Relaxed point defects in Zn3TeO6 (R-3)

Each is one defect in a periodic cell, named by the atoms that it adds and removes. Nearby atoms may have rearranged, and its site needn't be the most stable one. Unless it was free, the lattice is the bulk crystal's, which may come from another functional.

One O vacancy (O47Te8Zn24), relaxed in r2SCAN:
79
Lattice="8.5842 -4.9561 3.5126 -8.5842 -4.9561 3.5126 0 -9.9121 -3.5126" pbc="T T T"
O 0.68 -11.252 -2.178
O -1.451 -9.604 -2.169
Zn -1.224 -11.495 -1.231
Zn 2.178 -10.323 -1.178
Zn -0.961 -7.982 -1.124
O 0.553 -6.646 -0.866
O -5.879 -12.13 -0.677
O -3.257 -11.14 -0.712
O 2.795 -12.199 -0.629
O 1.028 -3.883 -0.611
Te 4.273 -7.462 0.011
Te -8.414 -14.671 0.058
O 3.729 -15.798 0.729
O 1.543 -10.183 0.692
O -6.997 -10.141 0.7
O 3.291 -3.731 0.743
O -2.693 -2.72 0.709
O -4.898 -15.818 0.775
O -1.064 -11.183 0.758
O -0.632 -8.399 0.76
O 0.681 -16.209 1.15
O -1.479 -14.728 1.19
Zn -3.478 -14.358 1.197
Zn 5.119 -14.323 1.227
O 0.867 -13.623 1.221
Zn -3.011 -10.727 1.223
Zn 5.563 -10.719 1.207
O 4.721 -8.909 1.181
O -3.623 -8.788 1.183
O -5.828 -7.385 1.243
O 2.8 -7.125 1.199
Zn 0.786 -6.886 1.181
O 5.306 -6.347 1.206
O -3.472 -6.187 1.226
Zn -2.094 -4.658 1.233
Zn 2.194 -12.115 1.275
Zn -6.266 -11.969 1.252
Zn 1.269 -3.257 1.256
Te 8.572 -9.93 1.745
Te 4.299 -17.325 1.756
Te -0.022 -9.924 1.769
Zn -1.257 -16.524 2.224
Zn 2.084 -15.145 2.256
O 3.434 -13.636 2.311
O -5.417 -13.498 2.289
Zn -0.801 -12.953 2.323
O -2.858 -12.733 2.3
O 5.728 -12.429 2.299
O -4.774 -10.958 2.321
Zn -5.565 -9.075 2.333
Zn 2.998 -9.092 2.299
Zn -2.208 -7.715 2.272
Zn 6.459 -7.652 2.321
O -0.875 -6.152 2.261
Zn -5.087 -5.487 2.313
Zn 3.511 -5.489 2.295
O 1.502 -5.066 2.289
O -0.639 -3.552 2.314
O 3.549 -11.029 2.379
O 1.036 -8.64 2.733
O -3.258 -16.085 2.783
O 0.564 -11.422 2.809
O -1.592 -9.675 2.842
O 6.973 -9.684 2.791
O -3.723 -3.985 2.787
O 4.974 -4.03 2.752
Te 4.243 -12.386 3.537
Te 0.013 -4.93 3.489
O -1.038 -16.039 4.146
O 3.267 -8.595 4.194
O -2.705 -7.64 4.182
O -0.571 -13.281 4.319
Zn 1.265 -8.253 4.666
Zn 0.786 -11.743 4.756
Zn -2.009 -9.633 4.804
Te -4.249 -7.453 5.276
O 1.569 -10.106 5.671
O -0.565 -8.465 5.666
O -0.817 -11.006 5.999
